Relaxed structures from a DFT study of GaMe3 adsorbed on a free monolayer of h-BN

They can include metastable forms and reference structures, such as a clean host or a free molecule. Learned potentials proposed many of the starting structures, and made any amorphous part.

A slab (B25C3GaH9N25), relaxed in r2SCAN+rVV10 with the first atom held:
63
Lattice="12.5026 0 0 -6.2513 10.8276 0 0 0 21" pbc="T T F"
B 0 1.444 5.028
N 3.756 0.718 4.968
N 6.256 0.718 4.989
N 8.757 0.718 5
N 11.258 0.718 5.008
B 2.513 1.441 5.028
B 5.007 1.439 4.984
B 7.506 1.44 4.998
B 10.006 1.44 5.001
N 0.005 2.883 4.969
N 2.506 2.882 5.009
N 5.006 2.883 4.997
N 7.507 2.883 5.001
N 10.008 2.883 4.997
B -1.245 3.605 4.984
B 1.255 3.605 4.994
B 3.757 3.605 5.001
B 6.257 3.605 5.001
B 8.757 3.605 5.001
N -1.245 5.048 4.99
N 1.255 5.048 4.997
N 3.756 5.048 5
N 6.257 5.048 5.001
N 8.757 5.048 5.001
B -2.495 5.77 4.998
B 0.005 5.77 4.996
B 2.506 5.77 5.001
B 5.007 5.771 4.998
B 7.507 5.77 5.001
N -2.495 7.214 5
N 0.005 7.214 5.001
N 2.506 7.214 5.001
N 5.007 7.214 4.989
N 7.507 7.214 4.997
B -3.745 7.935 5.001
B -1.245 7.936 5.001
B 1.256 7.936 5.002
B 3.756 7.936 4.996
B 6.256 7.936 4.984
N -3.746 9.38 5.008
N -1.246 9.38 4.997
N 1.256 9.38 5.001
N 3.757 9.38 4.997
N 6.257 9.38 4.968
B -4.997 10.094 5.028
B -2.495 10.102 4.993
B 0.005 10.102 4.996
B 2.506 10.101 5
B 5.007 10.101 4.993
N 1.256 0.717 5.109
H 3.752 0.024 7.826
H 3.606 1.792 7.754
H -0.85 2.216 7.756
H 0.609 3.226 7.827
H 7.263 8.972 7.754
H 5.658 9.731 7.824
Ga 1.256 0.717 8.013
C 3.205 0.886 8.21
C 0.136 2.321 8.212
C 6.678 9.773 8.21
H 3.409 0.949 9.285
H -0.019 2.466 9.286
H 6.629 9.565 9.284

A slab (B25C3GaH9N25), relaxed in r2SCAN+rVV10 with the first atom held:
63
Lattice="12.5026 0 0 -6.2513 10.8276 0 0 0 21" pbc="T T F"
B 0 1.444 5.028
N 3.755 0.718 4.97
N 6.256 0.718 4.996
N 8.757 0.718 5.01
N 11.258 0.718 5.014
B 2.512 1.442 5.027
B 5.006 1.439 4.988
B 7.506 1.44 5.008
B 10.006 1.44 5.01
N 0.005 2.883 4.97
N 2.506 2.882 5.01
N 5.006 2.883 5.004
N 7.507 2.883 5.013
N 10.007 2.883 5.007
B -1.245 3.606 4.99
B 1.254 3.605 4.996
B 3.757 3.606 5.007
B 6.257 3.605 5.011
B 8.757 3.605 5.013
N -1.245 5.048 4.997
N 1.255 5.048 4.999
N 3.756 5.049 5.006
N 6.256 5.049 5.011
N 8.757 5.049 5.013
B -2.495 5.77 5.007
B 0.005 5.771 5.001
B 2.506 5.771 5.005
B 5.006 5.771 5.006
B 7.506 5.77 5.012
N -2.496 7.214 5.008
N 0.005 7.214 5.005
N 2.506 7.214 5.005
N 5.006 7.214 4.995
N 7.506 7.214 5.005
B -3.746 7.935 5.008
B -1.245 7.936 5.006
B 1.255 7.936 5.007
B 3.756 7.936 5.001
B 6.256 7.936 4.989
N -3.746 9.38 5.012
N -1.246 9.38 5
N 1.255 9.38 5.006
N 3.756 9.38 5.001
N 6.257 9.38 4.972
B -4.997 10.095 5.028
B -2.495 10.102 4.997
B 0.005 10.102 5.001
B 2.506 10.102 5.007
B 5.006 10.101 4.998
N 1.255 0.718 5.107
H 3.757 1.41 7.805
H -0.586 2.524 7.802
H 1.02 3.286 7.772
H 6.867 9.037 7.809
H 5.409 10.054 7.778
H -2.644 10.467 7.77
Ga 1.264 0.716 8.026
C 3.213 0.556 8.212
C 0.425 2.483 8.212
C 6.401 9.935 8.217
H 3.43 0.512 9.285
H 0.35 2.69 9.285
H 6.259 9.769 9.291

A slab (B25C3GaH9N25), relaxed in r2SCAN+rVV10 with the first atom held:
63
Lattice="12.5026 0 0 -6.2513 10.8276 0 0 0 21" pbc="T T F"
B 0 1.444 5.028
N 3.756 0.718 4.968
N 6.256 0.718 4.988
N 8.757 0.718 4.998
N 11.258 0.718 5.007
B 2.512 1.442 5.027
B 5.007 1.439 4.983
B 7.506 1.44 4.996
B 10.006 1.44 5
N 0.005 2.883 4.969
N 2.506 2.882 5.006
N 5.006 2.883 4.995
N 7.507 2.883 4.999
N 10.008 2.883 4.996
B -1.245 3.605 4.984
B 1.255 3.605 4.993
B 3.757 3.606 4.999
B 6.257 3.605 4.999
B 8.757 3.605 4.999
N -1.245 5.048 4.989
N 1.255 5.048 4.996
N 3.756 5.048 4.998
N 6.257 5.048 4.999
N 8.757 5.048 4.999
B -2.495 5.77 4.996
B 0.005 5.77 4.995
B 2.506 5.77 4.999
B 5.007 5.771 4.996
B 7.507 5.77 4.999
N -2.495 7.214 4.998
N 0.005 7.214 4.999
N 2.506 7.214 4.999
N 5.007 7.214 4.988
N 7.507 7.214 4.995
B -3.745 7.935 4.999
B -1.245 7.936 4.999
B 1.256 7.936 5
B 3.756 7.936 4.995
B 6.256 7.936 4.983
N -3.746 9.38 5.006
N -1.246 9.38 4.995
N 1.256 9.38 4.999
N 3.757 9.38 4.996
N 6.257 9.38 4.969
B -4.997 10.094 5.027
B -2.495 10.102 4.992
B 0.005 10.102 4.994
B 2.506 10.101 4.999
B 5.007 10.101 4.993
N 1.256 0.717 5.109
H 3.58 1.85 7.742
H -0.884 2.158 7.746
H -5.17 8.966 7.744
H 3.773 0.087 7.834
H 0.546 3.207 7.836
H 5.709 9.681 7.837
Ga 1.259 0.716 8.014
C 3.203 0.938 8.209
C 0.094 2.288 8.211
C 6.732 9.748 8.211
H 3.405 1.019 9.283
H -0.075 2.422 9.286
H 6.701 9.534 9.285
